Relaxed structures from a DFT study of C on N's site next to interstitial H in AlN (P63mc)

They can include metastable forms and reference structures, such as a clean host or a free molecule. Learned potentials proposed many of the starting structures, and made any amorphous part.

A periodic cell (Al150CHN149, charge +1, net moment 1 μB), relaxed in r2SCAN:
301
Lattice="15.5355 0 0 -7.7677 13.4541 0 0 0 14.9367" pbc="T T T"
Al 0.007 1.8 -0.001
Al 3.106 1.798 -0.001
Al 6.206 1.8 -0.001
Al 9.306 1.806 0
Al 12.442 1.806 0
Al -1.552 4.488 -0.001
Al 1.554 4.487 0
Al 4.658 4.487 0
Al 7.764 4.488 -0.001
Al 10.874 4.487 -0.001
Al -3.109 7.174 -0.001
Al -0.004 7.171 -0.001
Al 3.106 7.175 0.002
Al 6.217 7.171 -0.001
Al 9.322 7.174 -0.001
Al -4.661 9.865 -0.001
Al -1.563 9.865 -0.001
Al 7.775 9.865 -0.001
H 3.106 11.429 1.632
N 0.006 1.801 1.899
N 3.106 1.8 1.899
N 6.207 1.801 1.899
N 9.317 1.791 1.899
N 12.432 1.791 1.899
N -1.554 4.482 1.899
N 1.555 4.489 1.9
N 4.658 4.489 1.9
N 7.767 4.482 1.899
N 10.874 4.479 1.9
N -3.109 7.171 1.9
N -0.005 7.168 1.899
N 3.106 7.183 1.903
N 6.217 7.168 1.899
N 9.322 7.171 1.9
N -4.661 9.865 1.9
N -1.562 9.865 1.902
N 1.533 9.863 1.906
N 4.68 9.863 1.906
N 7.774 9.865 1.902
C 3.106 12.484 1.935
N -6.197 12.563 1.897
N -3.125 12.563 1.897
N -0.071 12.569 1.894
N 6.284 12.569 1.894
Al 1.559 0.901 2.49
Al 4.654 0.901 2.49
Al 7.75 0.907 2.493
Al 10.874 0.942 2.504
Al 13.999 0.907 2.493
Al 0.004 3.593 2.49
Al 3.106 3.592 2.49
Al 6.209 3.593 2.49
Al 9.317 3.593 2.491
Al 12.431 3.593 2.491
Al -1.558 6.274 2.491
Al 1.553 6.279 2.491
Al 4.66 6.279 2.491
Al 7.771 6.274 2.491
Al 10.874 6.275 2.49
Al -0.021 8.949 2.493
Al 6.233 8.949 2.493
Al -3.114 8.962 2.491
Al 3.106 8.965 2.502
Al 9.327 8.962 2.491
Al 1.373 11.63 2.539
Al 4.84 11.63 2.539
Al -4.661 11.658 2.492
Al -1.603 11.656 2.494
Al 7.816 11.656 2.494
N 1.554 0.897 4.39
N 4.659 0.897 4.39
N 7.764 0.896 4.392
N 10.874 0.891 4.39
N 13.984 0.896 4.392
N 0 3.589 4.39
N 3.106 3.59 4.39
N 6.213 3.589 4.39
N 9.321 3.583 4.39
N 12.428 3.583 4.39
N -1.555 6.276 4.39
N 1.553 6.281 4.39
N 4.66 6.281 4.39
N 7.768 6.276 4.39
N 10.874 6.275 4.389
N -3.109 8.966 4.391
N -0.004 8.967 4.392
N 3.106 8.973 4.396
N 6.217 8.967 4.392
N 9.322 8.966 4.391
N -4.661 11.658 4.391
N -1.561 11.659 4.394
N 1.535 11.658 4.409
N 4.678 11.658 4.409
N 7.774 11.659 4.394
Al 0.006 1.799 4.981
Al 3.106 1.797 4.98
Al 6.207 1.799 4.981
Al 9.314 1.795 4.985
Al 12.434 1.795 4.985
Al -1.553 4.484 4.981
Al 1.554 4.486 4.981
Al 4.659 4.486 4.981
Al 7.766 4.484 4.981
Al 10.874 4.483 4.98
Al -3.109 7.173 4.981
Al -0.003 7.17 4.983
Al 3.106 7.171 4.983
Al 6.216 7.17 4.983
Al 9.322 7.173 4.981
Al -4.661 9.864 4.982
Al -1.56 9.863 4.985
Al 1.548 9.85 4.994
Al 4.665 9.85 4.994
Al 7.773 9.863 4.985
Al -6.208 12.56 4.985
Al -3.115 12.56 4.985
Al -0.025 12.568 5.002
Al 3.106 12.554 4.98
Al 6.238 12.568 5.002
N 0 1.795 6.88
N 3.106 1.795 6.879
N 6.213 1.795 6.88
N 9.322 1.79 6.883
N 12.426 1.79 6.883
N -1.555 4.483 6.879
N 1.553 4.486 6.88
N 4.66 4.486 6.88
N 7.767 4.483 6.879
N 10.874 4.483 6.879
N -3.108 7.174 6.88
N -0.001 7.175 6.881
N 3.106 7.177 6.881
N 6.214 7.175 6.881
N 9.321 7.174 6.88
N -4.661 9.866 6.881
N -1.555 9.866 6.882
N 1.552 9.867 6.888
N 4.661 9.867 6.888
N 7.768 9.866 6.882
N -6.214 12.558 6.882
N -3.109 12.558 6.882
N -0.003 12.557 6.892
N 3.106 12.553 6.879
N 6.216 12.557 6.892
Al 1.555 0.899 7.471
Al 4.658 0.899 7.471
Al 7.763 0.901 7.474
Al 10.874 0.895 7.474
Al 13.985 0.901 7.474
Al 0.001 3.59 7.47
Al 3.106 3.589 7.47
Al 6.212 3.59 7.47
Al 9.321 3.59 7.469
Al 12.428 3.59 7.469
Al -1.555 6.277 7.47
Al 1.552 6.278 7.471
Al 4.66 6.278 7.471
Al 7.768 6.277 7.47
Al 10.874 6.278 7.469
Al -3.11 8.967 7.47
Al -0.005 8.966 7.473
Al 3.106 8.966 7.475
Al 6.218 8.966 7.473
Al 9.323 8.967 7.47
Al -4.661 11.659 7.472
Al -1.561 11.657 7.475
Al 1.552 11.66 7.478
Al 4.661 11.66 7.478
Al 7.774 11.657 7.475
N 1.553 0.898 9.37
N 4.659 0.898 9.37
N 7.765 0.898 9.372
N 10.874 0.895 9.379
N 13.983 0.898 9.372
N 0 3.589 9.369
N 3.106 3.589 9.369
N 6.213 3.589 9.369
N 9.32 3.589 9.368
N 12.428 3.589 9.368
N -1.554 6.279 9.369
N 1.553 6.28 9.37
N 4.66 6.28 9.371
N 7.767 6.279 9.369
N 10.874 6.278 9.369
N -3.108 8.968 9.369
N -0.002 8.969 9.372
N 3.106 8.97 9.374
N 6.215 8.969 9.372
N 9.321 8.968 9.369
N -4.661 11.659 9.37
N -1.556 11.659 9.372
N 1.554 11.662 9.381
N 4.659 11.662 9.381
N 7.769 11.659 9.372
Al 0.004 1.797 9.959
Al 3.106 1.796 9.958
Al 6.209 1.797 9.959
Al 9.316 1.799 9.953
Al 12.432 1.799 9.953
Al -1.553 4.486 9.957
Al 1.554 4.486 9.958
Al 4.659 4.486 9.958
Al 7.766 4.486 9.957
Al 10.874 4.486 9.957
Al -3.108 7.175 9.958
Al -0.002 7.173 9.959
Al 3.106 7.173 9.961
Al 6.214 7.173 9.959
Al 9.321 7.175 9.958
Al -4.661 9.865 9.958
Al -1.558 9.864 9.959
Al 1.551 9.861 9.957
Al 4.662 9.861 9.957
Al 7.77 9.864 9.959
Al -6.212 12.559 9.958
Al -3.111 12.559 9.958
Al -0.008 12.559 9.955
Al 3.106 12.557 9.966
Al 6.221 12.559 9.955
N 0.002 1.796 11.859
N 3.106 1.796 11.858
N 6.211 1.796 11.859
N 9.315 1.799 11.855
N 12.434 1.799 11.855
N -1.553 4.486 11.857
N 1.554 4.487 11.858
N 4.659 4.487 11.858
N 7.766 4.486 11.857
N 10.874 4.484 11.858
N -3.108 7.175 11.858
N -0.001 7.175 11.859
N 3.106 7.178 11.862
N 6.214 7.175 11.859
N 9.321 7.175 11.858
N -4.661 9.866 11.858
N -1.556 9.866 11.859
N 1.551 9.862 11.86
N 4.662 9.862 11.86
N 7.769 9.866 11.859
N -6.212 12.559 11.857
N -3.11 12.559 11.857
N -0.008 12.56 11.858
N 3.106 12.559 11.889
N 6.221 12.56 11.858
Al 1.556 0.899 12.446
Al 4.657 0.899 12.446
Al 7.76 0.902 12.444
Al 10.874 0.925 12.412
Al 13.988 0.902 12.444
Al 0.001 3.591 12.446
Al 3.106 3.59 12.447
Al 6.211 3.591 12.446
Al 9.318 3.596 12.446
Al 12.43 3.596 12.446
Al -1.555 6.279 12.446
Al 1.553 6.279 12.448
Al 4.66 6.279 12.448
Al 7.768 6.279 12.446
Al 10.874 6.279 12.446
Al -3.11 8.967 12.446
Al -0.008 8.964 12.446
Al 3.106 8.967 12.449
Al 6.221 8.964 12.446
Al 9.323 8.967 12.446
Al -4.661 11.659 12.445
Al -1.564 11.658 12.444
Al 1.531 11.651 12.419
Al 4.682 11.651 12.419
Al 7.777 11.658 12.444
N 1.554 0.898 14.347
N 4.659 0.898 14.347
N 7.765 0.899 14.347
N 10.874 0.927 14.332
N 13.983 0.899 14.347
N 0 3.591 14.347
N 3.106 3.591 14.347
N 6.212 3.591 14.347
N 9.319 3.59 14.347
N 12.429 3.59 14.347
N -1.555 6.278 14.346
N 1.553 6.283 14.349
N 4.659 6.283 14.349
N 7.768 6.278 14.346
N 10.874 6.277 14.347
N -3.11 8.967 14.347
N -0.007 8.968 14.347
N 6.22 8.968 14.347
N 9.323 8.967 14.347
N -4.661 11.657 14.344
N -1.562 11.658 14.344
N 1.538 11.659 14.341
N 4.675 11.659 14.341
N 7.774 11.658 14.344
N 3.106 8.978 14.356
Al 3.106 12.579 14.704
Al 1.539 9.853 14.934
Al 4.673 9.853 14.934
Al -6.207 12.559 14.933
Al -3.116 12.559 14.933
Al -0.026 12.565 14.932
Al 6.239 12.565 14.932

A periodic cell (Al150CHN149), relaxed in r2SCAN:
301
Lattice="15.5355 0 0 -7.7677 13.4541 0 0 0 14.9367" pbc="T T T"
Al -0.002 1.791 0
Al 9.322 1.791 0
Al 12.428 1.791 0.001
Al -1.555 4.483 0.001
Al 10.875 4.483 0.001
Al -3.108 7.175 0.001
Al -0.002 7.174 -0.001
Al 9.322 7.174 -0.001
Al -4.661 9.866 0.001
Al -1.555 9.866 0.001
Al 1.552 9.865 0
Al 4.66 9.861 0.002
Al 7.768 9.865 0
Al -6.215 12.556 0.001
Al -3.108 12.557 0
Al 0 12.556 0.001
Al 3.107 12.554 0.003
Al 6.213 12.554 0.003
N -0.002 1.791 1.901
N 3.103 1.788 1.897
N 6.217 1.788 1.897
N 9.322 1.791 1.901
N 12.428 1.791 1.901
N 4.66 4.442 1.855
N -1.555 4.483 1.901
N 1.552 4.483 1.898
N 7.768 4.483 1.898
N 10.875 4.483 1.901
N -3.108 7.176 1.9
N -0.004 7.175 1.899
N 3.096 7.17 1.87
N 6.224 7.17 1.87
N 9.324 7.175 1.899
N -4.66 9.867 1.901
N -1.555 9.867 1.901
N 1.55 9.864 1.901
N 4.66 9.854 1.908
N 7.77 9.864 1.901
N -6.215 12.555 1.901
N -3.108 12.557 1.9
N 0 12.555 1.901
N 3.108 12.552 1.903
N 6.212 12.552 1.903
Al 4.66 6.23 2.382
Al 1.551 0.894 2.489
Al 4.66 0.896 2.487
Al 7.769 0.894 2.489
Al 10.875 0.893 2.491
Al 13.98 0.893 2.491
Al -0.002 3.586 2.489
Al 3.104 3.581 2.482
Al 6.216 3.581 2.482
Al 9.322 3.586 2.489
Al 12.428 3.585 2.49
Al -1.556 6.277 2.489
Al 1.55 6.278 2.489
Al 7.77 6.278 2.489
Al 10.876 6.277 2.489
Al -3.108 8.97 2.49
Al -0.004 8.968 2.491
Al 3.098 8.959 2.488
Al 6.222 8.959 2.488
Al 9.324 8.968 2.491
Al -4.661 11.661 2.49
Al -1.555 11.661 2.49
Al 1.552 11.658 2.49
Al 4.66 11.651 2.493
Al 7.768 11.658 2.49
H 4.66 7.377 4.011
N 1.554 0.9 4.389
N 4.66 0.901 4.388
N 7.766 0.9 4.389
N 10.875 0.893 4.391
N 13.98 0.893 4.391
N -0.005 3.584 4.389
N 3.105 3.592 4.384
N 6.215 3.592 4.384
N 9.325 3.584 4.389
N 12.428 3.583 4.39
N -1.567 6.276 4.389
N 1.503 6.276 4.393
C 4.66 6.349 4.373
N 7.817 6.276 4.393
N 10.887 6.276 4.389
N -3.108 8.972 4.391
N -0.008 8.972 4.393
N 3.088 8.969 4.399
N 6.232 8.97 4.399
N 9.328 8.972 4.393
N -4.66 11.664 4.39
N -1.556 11.664 4.39
N 1.549 11.665 4.391
N 4.66 11.652 4.394
N 7.771 11.665 4.391
Al -0.002 1.792 4.978
Al 3.107 1.799 4.977
Al 6.213 1.799 4.977
Al 9.322 1.792 4.978
Al 12.428 1.791 4.98
Al -1.557 4.483 4.979
Al 1.545 4.484 4.978
Al 4.66 4.498 4.967
Al 7.774 4.484 4.978
Al 10.877 4.483 4.979
Al -3.108 7.178 4.981
Al -0.03 7.179 4.985
Al 3.003 7.179 5.047
Al 6.317 7.179 5.047
Al 9.35 7.179 4.985
Al -4.657 9.872 4.981
Al -1.558 9.872 4.981
Al 1.543 9.876 4.982
Al 4.66 9.859 4.989
Al 7.777 9.876 4.982
Al -6.212 12.562 4.98
Al -3.108 12.563 4.979
Al -0.003 12.562 4.98
Al 3.106 12.554 4.98
Al 6.214 12.554 4.98
N -0.002 1.794 6.879
N 3.106 1.8 6.877
N 6.214 1.8 6.877
N 9.322 1.794 6.879
N 12.428 1.793 6.88
N -1.556 4.485 6.88
N 1.549 4.488 6.881
N 4.66 4.493 6.872
N 7.771 4.488 6.881
N 10.876 4.485 6.88
N -3.108 7.179 6.882
N -0.011 7.179 6.886
N 3.076 7.187 6.927
N 6.244 7.187 6.927
N 9.331 7.179 6.886
N -4.659 9.871 6.881
N -1.556 9.871 6.881
N 1.547 9.873 6.884
N 4.66 9.863 6.889
N 7.773 9.873 6.884
N -6.213 12.562 6.88
N -3.108 12.562 6.879
N -0.003 12.562 6.88
N 3.106 12.556 6.881
N 6.214 12.556 6.881
Al 1.554 0.901 7.468
Al 4.66 0.902 7.466
Al 7.766 0.901 7.468
Al 10.874 0.896 7.469
Al 13.981 0.896 7.469
Al -0.003 3.587 7.468
Al 3.107 3.595 7.465
Al 6.213 3.595 7.465
Al 9.323 3.587 7.468
Al 12.428 3.586 7.469
Al -1.56 6.278 7.473
Al 1.533 6.276 7.492
Al 4.66 6.29 7.454
Al 7.787 6.276 7.492
Al 10.88 6.278 7.473
Al -3.108 8.972 7.471
Al -0.005 8.973 7.473
Al 3.099 8.982 7.487
Al 6.221 8.982 7.487
Al 9.325 8.973 7.473
Al -4.66 11.665 7.469
Al -1.555 11.665 7.469
Al 1.55 11.665 7.471
Al 4.66 11.661 7.471
Al 7.77 11.665 7.471
N 1.553 0.899 9.367
N 4.66 0.899 9.366
N 7.767 0.899 9.367
N 10.874 0.897 9.369
N 13.981 0.897 9.369
N -0.003 3.587 9.368
N 3.106 3.591 9.366
N 6.214 3.591 9.366
N 9.323 3.587 9.368
N 12.428 3.587 9.37
N -1.557 6.278 9.372
N 1.544 6.277 9.384
N 4.66 6.282 9.364
N 7.776 6.277 9.384
N 10.877 6.278 9.372
N -3.108 8.971 9.371
N -0.003 8.971 9.372
N 3.104 8.977 9.382
N 6.215 8.977 9.382
N 9.323 8.971 9.372
N -4.661 11.662 9.369
N -1.555 11.662 9.369
N 1.552 11.663 9.371
N 4.66 11.663 9.371
N 7.768 11.663 9.371
Al -0.001 1.793 9.958
Al 3.107 1.796 9.954
Al 6.213 1.796 9.954
Al 9.321 1.793 9.958
Al 12.428 1.793 9.959
Al -1.555 4.484 9.96
Al 1.55 4.482 9.959
Al 4.66 4.489 9.953
Al 7.77 4.482 9.959
Al 10.875 4.484 9.96
Al -3.108 7.177 9.962
Al -0.007 7.178 9.965
Al 3.105 7.177 9.955
Al 6.215 7.177 9.955
Al 9.327 7.178 9.965
Al -4.66 9.869 9.96
Al -1.556 9.869 9.96
Al 1.549 9.871 9.964
Al 4.66 9.871 9.965
Al 7.771 9.871 9.964
Al -6.214 12.56 9.959
Al -3.108 12.56 9.958
Al -0.002 12.56 9.959
Al 3.106 12.558 9.96
Al 6.214 12.558 9.96
N -0.002 1.793 11.858
N 3.106 1.791 11.853
N 6.214 1.791 11.853
N 9.322 1.793 11.858
N 12.428 1.793 11.859
N -1.555 4.484 11.86
N 1.55 4.481 11.856
N 4.66 4.483 11.855
N 7.77 4.481 11.856
N 10.875 4.484 11.86
N -3.108 7.176 11.861
N -0.005 7.177 11.861
N 3.105 7.175 11.857
N 6.215 7.175 11.857
N 9.325 7.177 11.861
N -4.66 9.868 11.86
N -1.555 9.868 11.86
N 1.55 9.868 11.861
N 4.66 9.868 11.861
N 7.77 9.868 11.861
N -6.215 12.557 11.859
N -3.108 12.558 11.858
N -0.001 12.557 11.859
N 3.107 12.556 11.861
N 6.213 12.556 11.861
Al 1.553 0.896 12.446
Al 4.66 0.897 12.445
Al 7.767 0.896 12.446
Al 10.874 0.896 12.449
Al 13.981 0.896 12.449
Al -0.002 3.586 12.448
Al 3.103 3.585 12.438
Al 6.217 3.585 12.438
Al 9.322 3.586 12.448
Al 12.428 3.586 12.449
Al -1.556 6.278 12.45
Al 1.549 6.277 12.44
Al 4.66 6.278 12.441
Al 7.771 6.277 12.44
Al 10.876 6.278 12.45
Al -3.108 8.97 12.449
Al 3.105 8.971 12.444
Al 6.215 8.971 12.444
Al -4.661 11.661 12.448
Al -1.555 11.661 12.448
Al 1.552 11.661 12.45
Al 7.768 11.661 12.45
Al -0.003 8.97 12.45
Al 9.323 8.97 12.45
Al 4.66 11.66 12.452
N 1.551 0.894 14.346
N 4.66 0.896 14.345
N 7.769 0.894 14.346
N 10.875 0.894 14.349
N 13.981 0.894 14.349
N -0.003 3.585 14.348
N 3.099 3.581 14.334
N 6.221 3.581 14.334
N 9.323 3.585 14.348
N 12.428 3.585 14.349
N -1.556 6.277 14.349
N 1.546 6.274 14.338
N 4.66 6.273 14.343
N 7.774 6.274 14.338
N 10.876 6.277 14.349
N -3.108 8.969 14.349
N -0.002 8.969 14.349
N 3.105 8.971 14.342
N 6.215 8.971 14.342
N 9.322 8.969 14.349
N -4.661 11.66 14.348
N -1.554 11.66 14.348
N 1.553 11.659 14.35
N 7.767 11.659 14.35
N 4.66 11.657 14.352
Al 3.104 1.79 14.933
Al 6.216 1.79 14.933
Al 1.551 4.483 14.932
Al 4.66 4.466 14.903
Al 7.769 4.483 14.932
Al 3.097 7.175 14.917
Al 6.222 7.175 14.917

A periodic cell (Al150CHN149, charge -2), relaxed in r2SCAN:
301
Lattice="15.5355 0 0 -7.7677 13.4541 0 0 0 14.9367" pbc="T T T"
Al 0 1.794 0.01
Al 3.107 1.798 0.006
Al 6.212 1.799 0.001
Al 9.32 1.796 0.004
Al 12.428 1.794 0.009
Al -1.554 4.485 0.01
Al 1.557 4.487 0.006
Al 10.871 4.49 0.008
Al -3.112 7.174 0.007
Al 0.003 7.174 0.006
Al -1.553 9.865 0.003
Al 1.556 9.863 0.001
Al -6.218 12.554 0.007
Al -3.108 12.559 0.003
Al 0 12.558 0.003
Al 3.108 12.556 0.004
Al 6.216 12.552 0.008
N 6.226 7.183 1.844
N -0.001 1.794 1.907
N 3.104 1.792 1.902
N 6.213 1.789 1.896
N 9.322 1.792 1.901
N 12.429 1.794 1.907
N -1.555 4.485 1.907
N 1.555 4.486 1.903
N 4.661 4.475 1.872
N 7.764 4.466 1.869
N 10.871 4.491 1.907
N -3.114 7.175 1.905
N -0.004 7.175 1.902
N 3.099 7.181 1.872
N 9.322 7.178 1.869
N -4.642 9.878 1.869
N -1.551 9.868 1.899
N 1.548 9.869 1.896
N 4.642 9.873 1.869
N 7.77 9.866 1.869
N -6.218 12.552 1.905
N -3.105 12.559 1.899
N -0.001 12.557 1.9
N 3.105 12.559 1.901
N 6.217 12.552 1.907
Al 1.554 0.891 2.498
Al 4.66 0.9 2.494
Al 7.765 0.899 2.493
Al 10.873 0.896 2.496
Al 13.983 0.89 2.5
Al 0.004 3.591 2.499
Al 3.12 3.597 2.502
Al 6.206 3.594 2.495
Al 9.312 3.592 2.494
Al 12.422 3.593 2.5
Al -1.559 6.282 2.498
Al 1.567 6.286 2.502
Al 4.679 6.29 2.539
Al 7.759 6.27 2.467
Al 10.851 6.293 2.518
Al -3.109 8.972 2.491
Al 0.002 8.969 2.494
Al 3.108 8.96 2.495
Al 6.202 8.967 2.467
Al 9.333 8.977 2.459
Al 7.768 11.633 2.518
Al -4.66 11.658 2.491
Al -1.554 11.66 2.492
Al 1.553 11.658 2.493
Al 4.659 11.65 2.494
N 7.812 6.195 4.316
N 9.409 9.02 4.312
N 6.163 9.05 4.316
N 1.548 0.883 4.396
N 4.661 0.889 4.393
N 7.771 0.887 4.392
N 10.874 0.897 4.394
N 13.982 0.89 4.397
N 6.222 3.54 4.39
N -0.001 3.587 4.398
N 3.099 3.56 4.396
N 9.326 3.57 4.392
N 12.422 3.592 4.397
N -1.569 6.282 4.396
N 1.525 6.286 4.396
N 10.845 6.303 4.412
N -3.09 8.975 4.39
N -0.007 8.974 4.393
N 3.069 9 4.39
N 7.774 11.623 4.412
N -4.648 11.673 4.39
N -1.552 11.661 4.393
N 1.546 11.669 4.392
N 4.648 11.674 4.392
C 4.716 6.311 4.45
Al 0.001 1.79 4.981
Al 3.103 1.786 4.981
Al 6.215 1.783 4.983
Al 9.321 1.792 4.981
Al 12.428 1.794 4.979
Al -1.556 4.488 4.981
Al 1.569 4.494 4.977
Al 4.674 4.501 4.987
Al 7.756 4.476 4.963
Al 10.857 4.509 4.979
Al -3.133 7.179 4.982
Al -0.009 7.177 4.981
Al 3.127 7.18 4.987
Al 6.332 7.244 5.015
Al 9.205 7.252 5.017
Al 7.775 9.728 5.017
Al -4.643 9.877 4.968
Al -1.552 9.867 4.983
Al 1.544 9.873 4.983
Al 4.646 9.861 4.963
Al -6.225 12.534 4.982
Al 6.225 12.53 4.979
Al -3.106 12.559 4.983
Al -0.001 12.557 4.982
Al 3.105 12.558 4.981
H 7.78 8.08 5.584
N -0.001 1.794 6.884
N 3.104 1.783 6.885
N 6.217 1.781 6.887
N 9.321 1.791 6.884
N 12.427 1.794 6.882
N 4.656 4.442 6.915
N -1.554 4.484 6.884
N 1.551 4.484 6.885
N 7.768 4.483 6.88
N 10.88 4.478 6.886
N -3.1 7.177 6.887
N -0.011 7.179 6.885
N 3.067 7.194 6.915
N 9.362 7.159 6.946
N -4.659 9.868 6.88
N -1.555 9.869 6.885
N 1.544 9.876 6.887
N 4.659 9.868 6.88
N 7.774 9.91 6.946
N -6.21 12.564 6.887
N -3.106 12.555 6.885
N -0.002 12.557 6.884
N 3.104 12.559 6.884
N 6.21 12.565 6.886
N 6.214 7.176 6.978
Al 4.649 6.272 7.403
Al 1.554 0.896 7.469
Al 4.659 0.896 7.47
Al 7.768 0.895 7.471
Al 10.875 0.897 7.469
Al 13.98 0.898 7.467
Al 0.001 3.589 7.467
Al 3.105 3.579 7.471
Al 6.216 3.584 7.469
Al 9.318 3.592 7.463
Al 12.428 3.586 7.467
Al -1.555 6.28 7.469
Al 1.545 6.282 7.471
Al 7.774 6.286 7.484
Al 10.89 6.27 7.479
Al -3.111 8.968 7.468
Al -0.001 8.969 7.47
Al 3.104 8.973 7.469
Al 6.223 8.972 7.484
Al 9.315 8.966 7.481
Al -4.664 11.658 7.468
Al -1.555 11.66 7.47
Al 1.552 11.662 7.471
Al 4.662 11.656 7.463
Al 7.768 11.679 7.479
N 1.551 0.899 9.373
N 4.659 0.895 9.372
N 7.769 0.894 9.372
N 10.876 0.898 9.371
N 13.98 0.901 9.371
N -0.004 3.586 9.371
N 3.096 3.579 9.375
N 6.22 3.58 9.375
N 9.326 3.584 9.369
N 12.431 3.585 9.371
N -1.553 6.276 9.373
N 1.54 6.274 9.375
N 4.646 6.27 9.354
N 7.777 6.268 9.39
N 10.89 6.27 9.386
N -3.106 8.969 9.372
N -0.003 8.969 9.372
N 3.103 8.979 9.375
N 6.21 8.983 9.39
N 9.327 8.973 9.386
N -4.66 11.662 9.372
N -1.553 11.661 9.372
N 1.551 11.664 9.372
N 4.659 11.667 9.369
N 7.768 11.679 9.386
Al 4.657 4.487 9.936
Al 3.106 7.172 9.936
Al 6.203 7.17 9.922
Al 9.328 7.172 9.95
Al 7.768 9.874 9.95
Al -0.001 1.794 9.96
Al 3.105 1.793 9.96
Al 6.214 1.793 9.957
Al 9.322 1.794 9.957
Al 12.429 1.794 9.96
Al -1.554 4.484 9.96
Al 1.55 4.483 9.957
Al 7.77 4.48 9.957
Al 10.877 4.481 9.96
Al -3.103 7.174 9.961
Al -0.002 7.174 9.96
Al -4.659 9.868 9.96
Al -1.554 9.866 9.958
Al 1.552 9.867 9.957
Al 4.657 9.871 9.957
Al -6.214 12.562 9.961
Al -3.108 12.558 9.958
Al 0 12.557 9.96
Al 3.107 12.558 9.957
Al 6.211 12.562 9.96
N 4.658 4.48 11.842
N 3.101 7.176 11.842
N 6.211 7.174 11.835
N -0.002 1.794 11.862
N 3.106 1.791 11.86
N 6.214 1.788 11.856
N 9.322 1.791 11.858
N 12.428 1.794 11.862
N -1.555 4.484 11.862
N 1.549 4.483 11.857
N 7.77 4.477 11.855
N 10.877 4.48 11.859
N -3.103 7.176 11.86
N -0.004 7.176 11.86
N 9.327 7.175 11.852
N -4.655 9.87 11.859
N -1.553 9.868 11.858
N 1.548 9.869 11.856
N 4.654 9.873 11.855
N 7.77 9.872 11.852
N -6.212 12.561 11.86
N -3.106 12.558 11.858
N -0.001 12.557 11.86
N 3.105 12.56 11.858
N 6.211 12.562 11.859
Al 4.66 0.897 12.449
Al 7.767 0.898 12.448
Al 3.107 3.589 12.442
Al 6.21 3.587 12.435
Al 9.322 3.587 12.447
Al 1.554 6.279 12.442
Al 4.658 6.278 12.425
Al 7.765 6.279 12.425
Al 10.875 6.278 12.443
Al -3.105 8.968 12.447
Al 0 8.969 12.449
Al 3.104 8.967 12.435
Al 6.212 8.968 12.425
Al 9.321 8.97 12.435
Al -4.661 11.663 12.447
Al -1.554 11.66 12.449
Al 1.553 11.66 12.448
Al 4.659 11.662 12.447
Al 7.767 11.662 12.443
Al 1.553 0.898 12.454
Al 10.874 0.897 12.451
Al 13.981 0.897 12.454
Al 0 3.588 12.453
Al 12.428 3.588 12.454
Al -1.554 6.279 12.454
N 4.659 0.897 14.346
N 7.768 0.897 14.347
N 10.875 0.897 14.35
N 3.103 3.586 14.338
N 6.211 3.583 14.328
N 9.326 3.585 14.342
N 1.549 6.276 14.338
N 4.657 6.277 14.317
N 7.769 6.274 14.318
N 10.878 6.276 14.338
N -3.102 8.967 14.342
N -0.001 8.969 14.346
N 3.101 8.97 14.328
N 6.211 8.974 14.318
N 9.324 8.972 14.33
N -4.661 11.667 14.342
N -1.554 11.66 14.347
N 1.553 11.661 14.347
N 4.66 11.666 14.342
N 7.767 11.665 14.338
N 1.552 0.897 14.352
N 13.981 0.897 14.354
N -0.001 3.587 14.352
N 12.428 3.588 14.354
N -1.555 6.278 14.352
Al 4.661 4.489 14.931
Al 7.762 4.482 14.921
Al 3.11 7.174 14.931
Al 6.212 7.175 14.913
Al 9.317 7.174 14.922
Al -4.658 9.869 14.923
Al 4.656 9.864 14.921
Al 7.764 9.864 14.922
